Relaxed surfaces of SrS10Y11Zn2 (C2/m)

Miller indices refer to the conventional cell with roughly a = 6.9 Å, b = 11.9 Å, c = 39.0 Å, beta = 90.0°. A slab's termination, or an adsorbate's site, needn't be the most stable one. Unless it was free, the lattice is the bulk crystal's, which may come from another functional.

A (001) slab with Sr4 beyond the crystal's formula (60 S, 10 Sr, 66 Y and 12 Zn atoms), relaxed in r2SCAN:
148
Lattice="6.8925 0 0 0.0264 11.9229 0 0 0 54.3943" pbc="T T F"
Sr 3.438 2.044 7.669
Sr 0.041 4.013 7.728
Sr 0.056 7.895 7.729
Sr 3.458 9.864 7.669
Sr 6.909 11.916 7.66
S 5.729 2.016 9.534
S 5.748 9.896 9.537
S 2.36 11.917 9.515
S 2.289 3.931 9.559
S 5.813 5.956 9.562
S 2.301 7.981 9.557
Y 1.149 1.965 11.149
Y 4.594 3.993 11.131
Y 1.206 5.956 11.137
Y 4.605 7.92 11.133
Y 1.166 9.948 11.148
Y 4.623 11.917 11.149
Zn 6.887 0.003 12.743
S 0.008 3.969 12.75
S 0.025 7.941 12.749
S 3.459 1.988 12.751
Zn 3.461 5.966 12.762
S 3.47 9.922 12.752
Y 5.755 1.974 14.344
Y 2.315 3.979 14.344
Y 5.752 5.957 14.346
Y 2.324 7.938 14.347
Y 5.774 9.941 14.341
Y 2.316 11.918 14.337
S 1.182 1.997 15.962
S 4.61 3.968 15.962
S 1.138 5.942 15.967
S 4.645 7.96 15.963
S 1.173 9.931 15.961
S 4.597 11.903 15.959
Y 6.89 0.007 17.574
Y 3.468 1.979 17.579
Y 6.899 3.956 17.58
Y 3.457 5.968 17.575
Y 0.034 7.942 17.581
Y 3.466 9.918 17.579
Zn 5.751 1.982 19.17
S 2.317 3.974 19.172
S 5.753 5.951 19.173
Zn 2.319 7.944 19.17
S 5.777 9.936 19.172
S 2.319 11.914 19.172
Y 4.602 0.005 20.767
Y 1.145 1.983 20.767
Y 4.612 3.959 20.773
Y 1.17 5.967 20.768
Y 4.605 7.945 20.767
Y 1.178 9.922 20.773
S 0 0 22.385
S 3.428 1.972 22.377
S 0.033 3.985 22.377
S 3.46 5.961 22.385
S 6.888 7.934 22.377
S 3.492 9.947 22.378
Y 5.742 1.997 23.991
Y 2.309 3.972 23.995
Y 5.758 5.958 23.994
Y 2.309 7.959 23.992
Y 5.769 9.933 23.995
Y 2.325 11.919 23.995
S 4.592 0.022 25.554
S 1.135 2.001 25.554
Zn 4.611 3.963 25.634
S 1.16 5.984 25.554
S 4.595 7.962 25.554
Zn 1.177 9.925 25.634
Y 6.873 0.034 27.197
Y 3.347 1.973 27.197
Y 0.074 4.056 27.197
Y 3.44 5.996 27.197
Y 6.806 7.934 27.198
Y 3.533 10.018 27.197
S 2.261 0.046 28.84
Zn 5.702 2.067 28.761
S 2.285 4.029 28.84
S 5.721 6.007 28.84
Zn 2.27 8.028 28.761
S 5.745 9.991 28.84
Y 4.554 0.072 30.4
Y 1.111 2.058 30.4
Y 4.571 4.032 30.403
Y 1.122 6.033 30.4
Y 4.571 8.019 30.4
Y 1.138 9.993 30.403
S 6.853 0.068 32.01
S 3.387 2.044 32.017
S 6.885 4.057 32.017
S 3.42 6.029 32.01
S 6.847 8.005 32.017
S 3.451 10.018 32.017
Y 2.25 0.063 33.626
Y 5.701 2.07 33.621
Y 2.275 4.046 33.627
Y 5.711 6.025 33.627
Y 2.268 8.031 33.621
Y 5.734 10.007 33.627
S 4.56 0.078 35.221
S 1.103 2.056 35.223
Zn 4.562 4.048 35.224
S 1.128 6.039 35.222
S 4.563 8.017 35.222
Zn 1.128 10.008 35.224
Y 6.856 0.061 36.819
Y 3.414 2.074 36.814
Y 6.845 4.05 36.815
Y 3.423 6.022 36.821
Y 6.873 8.034 36.815
Y 3.413 10.01 36.813
S 2.282 0.087 38.427
S 5.703 2.061 38.432
S 2.238 4.032 38.432
S 5.742 6.049 38.435
S 2.274 8.021 38.433
S 5.694 9.992 38.431
Y 4.561 0.073 40.049
Y 4.558 4.056 40.05
Y 1.123 10.014 40.047
Y 1.105 2.051 40.05
Y 1.131 6.034 40.058
Y 4.565 8.011 40.053
Zn 6.851 0.064 41.633
S 3.412 2.06 41.645
S 6.854 4.041 41.643
S 6.869 8.03 41.642
S 3.421 10.011 41.645
Zn 3.426 6.027 41.652
Y 2.271 4.065 43.245
Y 5.716 6.035 43.245
Y 2.28 8.005 43.246
Y 2.214 0.074 43.258
Y 5.719 2.036 43.263
Y 5.734 10.032 43.261
S 4.5 0.073 44.833
S 1.131 2.099 44.835
S 1.146 9.972 44.837
S 4.584 4.014 44.86
S 1.087 6.035 44.879
S 4.591 8.056 44.858
Sr 3.379 2.016 46.666
Sr 6.874 3.985 46.725
Sr 3.431 6.037 46.734
Sr 6.882 8.088 46.725
Sr 3.391 10.057 46.665

A (001) slab with Sr3 beyond the crystal's formula (30 S, 6 Sr, 33 Y and 6 Zn atoms), relaxed in r2SCAN:
75
Lattice="6.8793 0 0 3.4396 5.9729 0 0 0 54.3943" pbc="T T F"
Sr 3.447 1.991 7.647
Sr 6.887 3.982 7.647
Sr 0.008 0 7.67
S 4.567 0 9.55
S 1.166 2.013 9.553
S 4.605 3.96 9.553
Y 2.288 0 11.155
Y 5.744 1.982 11.157
Y 2.304 3.991 11.157
Zn 6.875 0 12.761
S 3.446 1.987 12.761
S 6.886 3.986 12.761
Y 1.145 1.98 14.348
Y 4.585 3.993 14.348
Y 4.601 0 14.352
S 2.299 0 15.968
S 5.738 2.022 15.97
S 2.298 3.951 15.97
Y 6.872 0 17.583
Y 3.454 1.979 17.587
Y 6.893 3.993 17.587
Zn 4.591 0 19.175
S 1.152 1.982 19.178
S 4.592 3.991 19.178
Y 2.309 0 20.778
Y 5.731 1.982 20.772
Y 9.171 3.991 20.772
S -0.001 0 22.388
S 3.441 2.017 22.381
S 6.881 3.956 22.381
Y 4.574 0 23.995
Y 1.15 1.99 23.997
Y 4.589 3.983 23.997
Zn 2.306 0 25.635
S 5.712 1.982 25.556
S 9.151 3.991 25.556
Y 6.84 0 27.197
Y 3.4 2.087 27.197
Y 6.84 3.886 27.197
Zn 4.495 0 28.76
S 7.968 1.982 28.839
S 4.529 3.991 28.839
Y 2.227 0 30.4
Y 5.651 1.99 30.398
Y 9.091 3.983 30.398
S 6.801 0 32.007
S 3.36 2.017 32.013
S 6.799 3.956 32.013
Y 4.492 0 33.616
Y 7.949 1.982 33.622
Y 4.509 3.991 33.622
Zn 2.21 0 35.219
S 5.649 1.982 35.216
S 9.089 3.991 35.216
Y 6.808 0 36.811
Y 3.347 1.979 36.807
Y 6.787 3.993 36.807
S 4.502 0 38.426
S 7.942 2.022 38.425
S 4.503 3.951 38.425
Y 2.2 0 40.043
Y 5.656 1.98 40.047
Y 9.095 3.993 40.047
Zn 6.805 0 41.633
S 3.355 1.987 41.634
S 6.794 3.986 41.634
Y 4.513 0 43.239
Y 7.936 1.982 43.238
Y 4.497 3.991 43.238
S 2.234 0 44.844
S 5.635 2.013 44.841
S 9.075 3.96 44.841
Sr 6.792 0 46.724
Sr 3.354 1.991 46.747
Sr 6.793 3.982 46.747

A (001) slab with Sr beyond the crystal's formula (60 S, 7 Sr, 66 Y and 12 Zn atoms), relaxed in r2SCAN:
145
Lattice="6.8793 0 0 3.4396 5.9729 0 0 0 93.3886" pbc="T T F"
Sr 3.444 1.99 7.76
Sr 6.884 3.983 7.76
S 4.53 0 9.533
S 1.178 2.042 9.536
S 4.618 3.931 9.536
Y 2.261 0 11.131
Y 5.752 1.963 11.133
Y 2.312 4.01 11.133
Zn 6.871 0 12.742
S 3.442 1.986 12.739
S 6.882 3.987 12.739
Y 4.594 0 14.34
Y 1.143 1.985 14.336
Y 4.583 3.988 14.336
S 2.295 0 15.952
S 5.735 2.021 15.954
S 2.295 3.952 15.954
Y 6.868 0 17.561
Y 3.451 1.98 17.566
Y 6.891 3.993 17.566
Zn 4.588 0 19.159
S 1.15 1.982 19.161
S 4.589 3.991 19.161
Y 2.307 0 20.762
Y 5.729 1.98 20.756
Y 9.169 3.993 20.756
S 6.878 0 22.372
S 3.44 2.018 22.365
S 6.88 3.955 22.365
Y 4.574 0 23.979
Y 1.15 1.99 23.981
Y 4.59 3.983 23.981
S 5.713 1.982 25.541
S 9.153 3.991 25.541
Zn 2.306 0 25.62
Y 6.842 0 27.184
Y 3.403 2.086 27.183
Y 6.842 3.886 27.183
Zn 4.498 0 28.748
S 7.971 1.982 28.826
S 4.532 3.991 28.826
Y 2.231 0 30.388
Y 5.654 1.989 30.386
Y 9.094 3.984 30.386
S 6.806 0 31.996
S 3.364 2.018 32.003
S 6.804 3.955 32.003
Y 4.496 0 33.607
Y 7.954 1.98 33.612
Y 4.515 3.993 33.612
Zn 2.216 0 35.209
S 5.654 1.983 35.208
S 9.094 3.99 35.208
Y 6.816 0 36.808
Y 3.353 1.979 36.801
Y 6.793 3.994 36.801
S 4.51 0 38.417
S 7.948 2.021 38.415
S 4.509 3.952 38.415
Y 2.21 0 40.03
Y 5.66 1.984 40.034
Y 9.1 3.989 40.034
Zn 6.812 0 41.631
S 3.362 1.986 41.629
S 6.801 3.987 41.629
Y 4.526 0 43.211
Y 7.94 1.977 43.21
Y 4.5 3.996 43.21
S 5.648 2.004 44.849
S 9.087 3.969 44.849
S 2.232 0 44.85
Sr 6.801 0 46.694
Sr 3.361 1.99 46.694
Sr 6.801 3.982 46.694
S 4.491 0 48.538
S 7.954 2.004 48.54
S 4.514 3.969 48.54
Y 2.197 0 50.177
Y 5.662 1.977 50.178
Y 9.101 3.996 50.178
Zn 6.79 0 51.758
S 3.361 1.986 51.759
S 6.8 3.987 51.759
Y 4.512 0 53.359
Y 7.941 1.984 53.355
Y 4.502 3.989 53.355
S 2.212 0 54.972
S 5.653 2.021 54.973
S 9.093 3.952 54.973
Y 6.786 0 56.58
Y 3.369 1.979 56.587
Y 6.809 3.994 56.587
Zn 4.507 0 58.179
S 7.947 1.983 58.181
S 4.508 3.99 58.181
Y 2.226 0 59.782
Y 5.648 1.98 59.776
Y 9.087 3.993 59.776
S 6.796 0 61.392
S 3.358 2.018 61.385
S 6.798 3.955 61.385
Y 4.491 0 63.001
Y 7.947 1.989 63.003
Y 4.508 3.984 63.003
Zn 2.224 0 64.641
S 5.631 1.982 64.562
S 9.07 3.991 64.562
Y 6.76 0 66.205
Y 3.32 2.086 66.205
Y 6.759 3.886 66.205
Zn 4.416 0 67.768
S 7.889 1.982 67.847
S 4.449 3.991 67.847
Y 2.149 0 69.409
Y 5.573 1.99 69.407
Y 9.012 3.983 69.407
S 6.724 0 71.016
S 3.282 2.018 71.024
S 6.722 3.955 71.024
Y 4.415 0 72.627
Y 7.872 1.98 72.632
Y 4.433 3.993 72.632
Zn 2.134 0 74.229
S 5.573 1.982 74.228
S 9.012 3.991 74.228
Y 6.734 0 75.828
Y 3.271 1.98 75.823
Y 6.711 3.993 75.823
S 4.427 0 77.436
S 7.867 2.021 77.435
S 4.427 3.952 77.435
Y 2.128 0 79.049
Y 5.579 1.985 79.052
Y 9.019 3.988 79.052
Zn 6.731 0 80.646
S 3.28 1.986 80.649
S 6.72 3.987 80.649
Y 4.461 0 82.257
Y 7.85 1.963 82.256
Y 4.41 4.01 82.256
S 2.193 0 83.856
S 5.544 2.042 83.852
S 8.984 3.931 83.852
Sr 3.278 1.99 85.629
Sr 6.718 3.983 85.629

A (001) slab with S8SrY11Zn2 beyond the crystal's formula (118 S, 12 Sr, 132 Y and 24 Zn atoms), relaxed in r2SCAN:
286
Lattice="6.8925 0 0 0.0264 11.9229 0 0 0 93.3886" pbc="T T F"
Sr 3.417 1.911 7.751
Sr 0.015 3.998 7.811
Sr 0.056 11.752 7.858
S 5.744 1.947 9.558
S 2.298 3.903 9.553
S 5.858 5.919 9.596
S 5.856 9.846 9.629
S 2.375 11.835 9.572
Y 4.602 3.968 11.135
Y 1.174 1.931 11.197
Y 1.147 5.821 11.215
Y 4.775 7.883 11.162
Y 1.2 9.919 11.234
Y 4.658 11.839 11.18
Zn 3.47 5.96 12.725
S 3.491 1.948 12.768
S 0.008 3.912 12.784
S 0.054 7.898 12.787
S 3.52 9.88 12.78
Zn 0.058 11.884 12.789
Y 5.774 1.933 14.379
Y 2.331 3.953 14.359
Y 5.764 5.921 14.373
Y 2.345 7.917 14.362
Y 5.796 9.897 14.392
Y 2.356 11.891 14.379
S 1.206 1.973 15.979
S 4.619 3.939 15.975
S 1.157 5.916 15.977
S 4.656 7.923 15.99
S 1.205 9.898 15.988
S 4.623 11.872 15.992
Y 3.483 1.954 17.592
Y 0.028 3.932 17.591
Y 3.471 5.94 17.583
Y 0.053 7.913 17.596
Y 3.486 9.889 17.597
Y 0.049 11.901 17.585
Zn 5.769 1.958 19.182
S 2.334 3.947 19.186
S 5.77 5.925 19.183
Zn 2.336 7.916 19.189
S 5.796 9.909 19.187
S 2.339 11.887 19.189
Y 1.162 1.959 20.778
Y 4.627 3.935 20.784
Y 1.187 5.941 20.78
Y 4.622 7.918 20.782
Y 1.199 9.894 20.787
Y 4.647 11.903 20.78
S 3.445 1.948 22.386
S 0.049 3.96 22.387
S 3.477 5.936 22.394
S 6.905 7.908 22.388
S 3.511 9.923 22.388
S 0.044 11.899 22.393
Y 5.759 1.973 24
Y 2.325 3.948 24.002
Y 5.775 5.934 24.001
Y 2.327 7.934 23.999
Y 5.785 9.909 24.002
Y 2.342 11.896 24.002
S 4.609 -0.001 25.561
S 1.151 1.977 25.56
Zn 4.627 3.939 25.641
S 1.175 5.961 25.561
S 4.611 7.939 25.561
Zn 1.194 9.901 25.64
Y 6.889 0.011 27.201
Y 3.363 1.951 27.202
Y 0.089 4.034 27.201
Y 3.455 5.973 27.202
Y 6.823 7.912 27.202
Y 3.549 9.995 27.201
S 2.276 0.024 28.842
Zn 5.717 2.046 28.763
S 2.3 4.008 28.843
S 5.736 5.986 28.842
Zn 2.284 8.007 28.763
S 5.76 9.969 28.843
Y 4.569 0.051 30.401
Y 1.126 2.037 30.401
Y 4.585 4.012 30.403
Y 1.136 6.013 30.401
Y 4.586 7.999 30.401
Y 1.152 9.973 30.403
S 6.867 0.049 32.009
S 3.401 2.025 32.016
S 6.898 4.038 32.016
S 3.434 6.01 32.009
S 6.861 7.986 32.016
S 3.465 9.999 32.016
Y 2.263 0.044 33.624
Y 5.714 2.052 33.619
Y 2.289 4.028 33.624
Y 5.723 6.006 33.624
Y 2.281 8.014 33.618
Y 5.748 9.989 33.624
S 4.573 0.061 35.218
S 1.116 2.039 35.218
Zn 4.574 4.03 35.22
S 1.14 6.022 35.218
S 4.575 8 35.218
Zn 1.141 9.991 35.22
Y 6.868 0.045 36.817
Y 3.425 2.057 36.81
Y 6.857 4.033 36.81
Y 3.435 6.007 36.817
Y 6.885 8.018 36.81
Y 3.424 9.995 36.81
S 2.291 0.073 38.423
S 5.717 2.045 38.424
S 2.249 4.018 38.423
S 5.751 6.034 38.423
S 2.284 8.006 38.424
S 5.708 9.98 38.423
Y 4.57 0.059 40.038
Y 1.117 2.04 40.038
Y 4.568 4.039 40.035
Y 1.137 6.021 40.038
Y 4.576 8.001 40.038
Y 1.135 10 40.035
Zn 6.863 0.053 41.635
S 3.42 2.052 41.633
S 6.863 4.034 41.634
Zn 3.43 6.014 41.635
S 6.879 8.013 41.633
S 3.43 9.996 41.634
Y 2.247 0.063 43.214
Y 5.721 2.036 43.214
Y 2.278 4.051 43.214
Y 5.706 6.025 43.214
Y 2.288 7.997 43.214
Y 5.738 10.013 43.214
S 4.543 0.065 44.85
S 1.124 2.065 44.85
S 4.575 4.025 44.852
S 1.11 6.027 44.85
S 4.583 8.026 44.85
S 1.142 9.987 44.852
Sr 6.853 0.068 46.694
Sr 3.412 2.055 46.694
Sr 6.862 4.042 46.694
Sr 3.42 6.029 46.694
Sr 6.871 8.017 46.694
Sr 3.429 10.003 46.694
S 2.271 0.071 48.538
S 5.699 2.072 48.537
S 2.257 4.032 48.539
S 5.731 6.032 48.538
S 2.266 8.033 48.537
S 5.717 9.994 48.539
Y 4.568 0.072 50.175
Y 1.103 2.046 50.175
Y 4.553 4.062 50.175
Y 1.135 6.034 50.175
Y 4.562 8.007 50.175
Y 1.12 10.023 50.175
Zn 6.843 0.083 51.754
S 3.411 2.063 51.755
S 6.854 4.046 51.755
Zn 3.41 6.044 51.754
S 6.87 8.025 51.755
S 3.421 10.007 51.755
Y 2.244 0.077 53.35
Y 5.706 2.058 53.354
Y 2.264 4.057 53.351
Y 5.704 6.038 53.35
Y 2.273 8.02 53.354
Y 5.724 10.019 53.351
S 4.523 0.063 54.966
S 1.133 2.079 54.966
S 4.557 4.052 54.965
S 1.09 6.024 54.966
S 4.592 8.041 54.966
S 1.124 10.014 54.965
Y 6.839 0.091 56.572
Y 3.417 2.064 56.579
Y 6.848 4.04 56.578
Y 3.406 6.052 56.572
Y 6.876 8.025 56.579
Y 3.415 10.002 56.578
S 2.242 0.075 58.171
Zn 5.699 2.068 58.169
S 2.266 4.058 58.17
S 5.701 6.037 58.171
Zn 2.266 8.029 58.169
S 5.725 10.02 58.17
Y 4.551 0.092 59.765
Y 1.093 2.069 59.764
Y 4.56 4.045 59.77
Y 1.118 6.053 59.765
Y 4.552 8.031 59.764
Y 1.127 10.007 59.77
S 6.84 0.087 61.38
S 3.375 2.059 61.372
S 6.872 4.073 61.372
S 3.407 6.048 61.379
S 6.835 8.021 61.372
S 3.439 10.034 61.372
Y 2.245 0.085 62.988
Y 5.688 2.086 62.985
Y 2.255 4.06 62.987
Y 5.705 6.046 62.987
Y 2.256 8.047 62.985
Y 5.714 10.021 62.988
S 4.538 0.112 64.546
S 1.081 2.09 64.546
S 1.105 6.073 64.546
S 4.54 8.051 64.546
Zn 4.556 4.052 64.626
Zn 1.123 10.013 64.626
Y 6.818 0.125 66.187
Y 3.292 2.063 66.187
Y 0.018 4.146 66.187
Y 3.385 6.085 66.187
Y 6.752 8.025 66.187
Y 3.478 10.108 66.187
Zn 5.646 2.158 67.748
Zn 2.214 8.119 67.748
S 2.205 0.137 67.828
S 2.23 4.12 67.828
S 5.665 6.098 67.828
S 5.69 10.081 67.828
Y 4.499 0.163 69.387
Y 1.055 2.149 69.387
Y 4.514 4.124 69.39
Y 1.066 6.125 69.387
Y 4.516 8.111 69.387
Y 1.082 10.086 69.388
S 6.796 0.16 70.996
S 3.33 2.136 71.001
S 6.828 4.15 71
S 3.364 6.123 70.994
S 6.791 8.099 71.002
S 3.395 10.111 71.003
Y 2.194 0.156 72.608
Y 5.642 2.165 72.601
Y 2.218 4.141 72.607
Y 5.653 6.118 72.609
Y 2.213 8.123 72.604
Y 5.679 10.1 72.611
S 4.501 0.171 74.2
S 1.045 2.15 74.202
Zn 4.505 4.143 74.2
S 1.071 6.134 74.205
S 4.506 8.111 74.203
Zn 1.072 10.101 74.207
Y 6.792 0.158 75.803
Y 3.355 2.17 75.791
Y 6.787 4.145 75.793
Y 3.369 6.119 75.806
Y 6.813 8.127 75.798
Y 3.358 10.105 75.797
S 2.217 0.187 77.397
S 5.636 2.16 77.401
S 2.185 4.136 77.399
S 5.684 6.143 77.412
S 2.221 8.119 77.414
S 5.635 10.086 77.41
Y 4.485 0.167 79.01
Y 1.044 2.161 78.996
Y 4.496 4.141 79.026
Y 1.077 6.138 79.016
Y 4.51 8.106 79.03
Y 1.067 10.126 79.01
Zn 6.783 0.174 80.6
S 3.32 2.179 80.608
S 6.786 4.161 80.601
S 6.832 8.146 80.605
S 3.35 10.111 80.621
Zn 3.371 6.099 80.664
Y 2.183 0.22 82.208
Y 5.641 2.139 82.155
Y 2.066 4.176 82.227
Y 5.694 6.237 82.174
Y 5.667 10.128 82.191
Y 2.239 8.091 82.253
S 4.465 0.223 83.817
S 0.984 2.213 83.759
S 0.983 6.14 83.793
S 4.542 8.155 83.836
S 1.096 10.112 83.83
Sr 6.785 0.306 85.531
Sr 6.826 8.061 85.578
Sr 3.423 10.148 85.637

A (001) slab (60 S, 6 Sr, 66 Y and 12 Zn atoms), relaxed in r2SCAN:
144
Lattice="6.8925 0 0 0.0264 11.9229 0 0 0 54.3943" pbc="T T F"
Sr 0.103 3.963 7.824
Sr 0.108 7.937 7.823
Sr 0.129 11.911 7.849
S 5.768 1.998 9.533
S 5.785 9.907 9.538
S 2.28 3.943 9.609
S 5.808 5.951 9.552
S 2.288 7.959 9.602
S 2.336 11.912 9.605
Y 4.574 3.97 11.097
Y 1.216 5.953 11.142
Y 4.582 7.933 11.095
Y 1.199 9.946 11.15
Y 4.624 11.913 11.108
Y 1.182 1.956 11.15
Zn 6.876 0 12.776
S 3.472 1.979 12.758
S 6.894 3.965 12.758
Zn 3.481 5.962 12.769
S 0.017 7.939 12.758
S 3.483 9.924 12.758
Y 5.761 1.968 14.362
Y 2.326 3.98 14.356
Y 5.758 5.954 14.36
Y 2.335 7.929 14.359
Y 5.779 9.942 14.358
Y 2.313 11.915 14.361
S 1.188 2 15.973
S 4.616 3.961 15.97
S 1.142 5.94 15.971
S 4.65 7.959 15.971
S 1.179 9.921 15.972
S 4.596 11.901 15.975
Y 0 0.004 17.574
Y 3.468 1.977 17.585
Y 0.012 3.956 17.584
Y 3.46 5.964 17.58
Y 0.036 7.938 17.584
Y 3.468 9.917 17.584
Zn 5.753 1.981 19.177
S 2.32 3.973 19.18
S 5.755 5.951 19.18
Zn 2.321 7.941 19.177
S 5.779 9.935 19.178
S 2.32 11.912 19.179
Y 4.605 0.005 20.772
Y 1.146 1.982 20.772
Y 4.614 3.958 20.779
Y 1.172 5.966 20.773
Y 4.606 7.944 20.772
Y 1.18 9.92 20.78
S 3.429 1.971 22.381
S 0.034 3.985 22.381
S 3.462 5.96 22.388
S 6.889 7.933 22.381
S 3.493 9.946 22.381
S 0.028 11.922 22.388
Y 5.743 1.996 23.993
Y 2.309 3.972 23.997
Y 5.759 5.958 23.996
Y 2.31 7.958 23.994
Y 5.768 9.933 23.996
Y 2.325 11.919 23.996
S 4.593 0.022 25.556
S 1.135 2 25.556
Zn 4.611 3.962 25.636
S 1.16 5.984 25.556
S 4.595 7.962 25.556
Zn 1.178 9.923 25.636
Y 6.873 0.034 27.198
Y 3.347 1.973 27.197
Y 0.073 4.056 27.197
Y 3.44 5.995 27.197
Y 6.807 7.934 27.197
Y 3.533 10.018 27.197
S 2.26 0.046 28.838
Zn 5.702 2.068 28.759
S 2.285 4.029 28.839
S 5.72 6.007 28.839
Zn 2.269 8.029 28.759
S 5.744 9.99 28.838
Y 4.554 0.071 30.398
Y 1.111 2.058 30.398
Y 4.57 4.033 30.401
Y 1.121 6.033 30.398
Y 4.571 8.019 30.398
Y 1.136 9.994 30.4
S 6.851 0.069 32.006
S 3.386 2.044 32.013
S 6.884 4.058 32.013
S 3.419 6.031 32.006
S 6.846 8.006 32.014
S 3.45 10.019 32.014
Y 2.249 0.063 33.621
Y 5.699 2.071 33.615
Y 2.274 4.047 33.622
Y 5.708 6.024 33.622
Y 2.266 8.032 33.615
Y 5.734 10.008 33.623
S 4.558 0.079 35.214
S 1.101 2.056 35.214
Zn 4.559 4.049 35.218
S 1.127 6.04 35.215
S 4.561 8.017 35.216
Zn 1.126 10.011 35.217
Y 6.853 0.065 36.814
Y 3.408 2.073 36.81
Y 6.845 4.053 36.81
Y 3.421 6.025 36.82
Y 6.871 8.035 36.811
Y 3.41 10.014 36.811
S 2.278 0.09 38.423
S 5.697 2.068 38.424
S 2.233 4.029 38.421
S 5.743 6.052 38.419
S 2.268 8.031 38.422
S 5.69 9.993 38.423
Y 4.555 0.075 40.034
Y 1.094 2.05 40.038
Y 4.552 4.062 40.033
Y 1.134 6.037 40.033
Y 4.561 8.01 40.036
Y 1.112 10.023 40.036
Zn 6.832 0.067 41.626
S 3.418 2.065 41.636
S 6.841 4.05 41.637
Zn 3.437 6.029 41.619
S 6.856 8.028 41.637
S 3.429 10.013 41.637
Y 2.239 4.073 43.244
Y 2.247 8.007 43.244
Y 2.205 0.077 43.252
Y 5.739 2.059 43.298
Y 5.715 6.039 43.286
Y 5.758 10.019 43.299
S 4.505 0.078 44.842
S 1.14 2.086 44.785
S 1.111 6.041 44.789
S 1.159 9.993 44.792
S 4.545 4.032 44.861
S 4.554 8.046 44.856
Sr 3.318 6.041 46.545
Sr 3.317 2.067 46.57
Sr 3.339 10.015 46.572

A (001) slab with S20Y27Zn4 beyond the crystal's formula (50 S, 3 Sr, 60 Y and 10 Zn atoms), relaxed in r2SCAN:
123
Lattice="6.8793 0 0 3.4396 5.9729 0 0 0 80.0744" pbc="T T F"
Y 1.169 1.991 7.818
Y 4.609 3.981 7.818
Y 4.607 0 7.853
S 2.301 0 9.338
S 5.76 2.003 9.34
S 2.32 3.97 9.34
Y 0.034 0 10.906
Y 3.452 2.005 10.908
Y 6.892 3.968 10.908
Zn 4.596 0 12.522
S 1.167 1.987 12.54
S 4.607 3.986 12.54
Y 2.324 0 14.114
Y 5.743 1.976 14.106
Y 2.303 3.996 14.106
S 0.015 0 15.729
S 3.452 2.022 15.725
S 6.891 3.951 15.725
Y 4.586 0 17.34
Y 1.161 1.989 17.344
Y 4.601 3.984 17.344
S 5.721 1.982 18.901
S 9.16 3.991 18.901
Zn 2.32 0 18.979
Y 6.85 0 20.539
Y 3.409 2.087 20.542
Y 6.849 3.886 20.542
Zn 4.504 0 22.104
S 7.978 1.982 22.183
S 4.538 3.991 22.183
Y 2.238 0 23.743
Y 5.662 1.99 23.742
Y 9.101 3.983 23.742
S 6.812 0 25.35
S 3.37 2.018 25.358
S 6.81 3.955 25.358
Y 4.502 0 26.959
Y 7.959 1.98 26.965
Y 4.52 3.992 26.965
Zn 2.221 0 28.561
S 5.659 1.983 28.56
S 9.098 3.99 28.56
Y 6.819 0 30.159
Y 3.357 1.979 30.152
Y 6.797 3.994 30.152
S 4.513 0 31.766
S 7.952 2.021 31.765
S 4.512 3.952 31.765
Y 2.213 0 33.378
Y 5.663 1.984 33.382
Y 9.103 3.988 33.382
Zn 6.814 0 34.978
S 3.364 1.986 34.976
S 6.803 3.987 34.976
Y 4.527 0 36.557
Y 7.942 1.977 36.557
Y 4.502 3.996 36.557
S 2.232 0 38.195
S 5.648 2.004 38.193
S 9.088 3.969 38.193
Sr 6.801 0 40.037
Sr 3.361 1.99 40.037
Sr 6.801 3.982 40.037
S 4.49 0 41.879
S 7.953 2.004 41.881
S 4.514 3.969 41.881
Y 2.196 0 43.517
Y 5.66 1.977 43.518
Y 9.1 3.996 43.518
Zn 6.788 0 45.096
S 3.359 1.986 45.098
S 6.798 3.987 45.098
Y 4.509 0 46.696
Y 7.939 1.984 46.693
Y 4.499 3.988 46.693
S 2.209 0 48.308
S 5.65 2.021 48.31
S 9.09 3.952 48.31
Y 6.782 0 49.916
Y 3.365 1.979 49.922
Y 6.805 3.994 49.922
Zn 4.502 0 51.513
S 7.943 1.983 51.515
S 4.503 3.99 51.515
Y 2.221 0 53.115
Y 5.643 1.98 53.109
Y 9.082 3.992 53.109
S 6.79 0 54.725
S 3.352 2.018 54.717
S 6.792 3.955 54.717
Y 4.485 0 56.331
Y 7.94 1.99 56.333
Y 4.501 3.983 56.333
S 5.624 1.982 57.891
S 9.064 3.991 57.891
Zn 2.218 0 57.97
Y 6.752 0 59.536
Y 3.313 2.087 59.532
Y 6.753 3.886 59.532
Zn 4.403 0 61.096
S 7.881 1.982 61.173
S 4.441 3.991 61.173
Y 2.137 0 62.734
Y 5.561 1.989 62.73
Y 9.001 3.984 62.73
S 6.707 0 64.345
S 3.271 2.022 64.349
S 6.71 3.951 64.349
Y 4.398 0 65.96
Y 7.859 1.976 65.969
Y 4.419 3.996 65.969
S 5.555 1.987 67.535
S 8.995 3.986 67.535
Zn 2.126 0 67.553
Y 6.689 0 69.168
Y 3.27 2.005 69.166
Y 6.71 3.968 69.166
S 4.421 0 70.737
S 7.842 2.003 70.735
S 4.402 3.97 70.735
Y 2.115 0 72.221
Y 5.553 1.991 72.257
Y 8.993 3.981 72.257
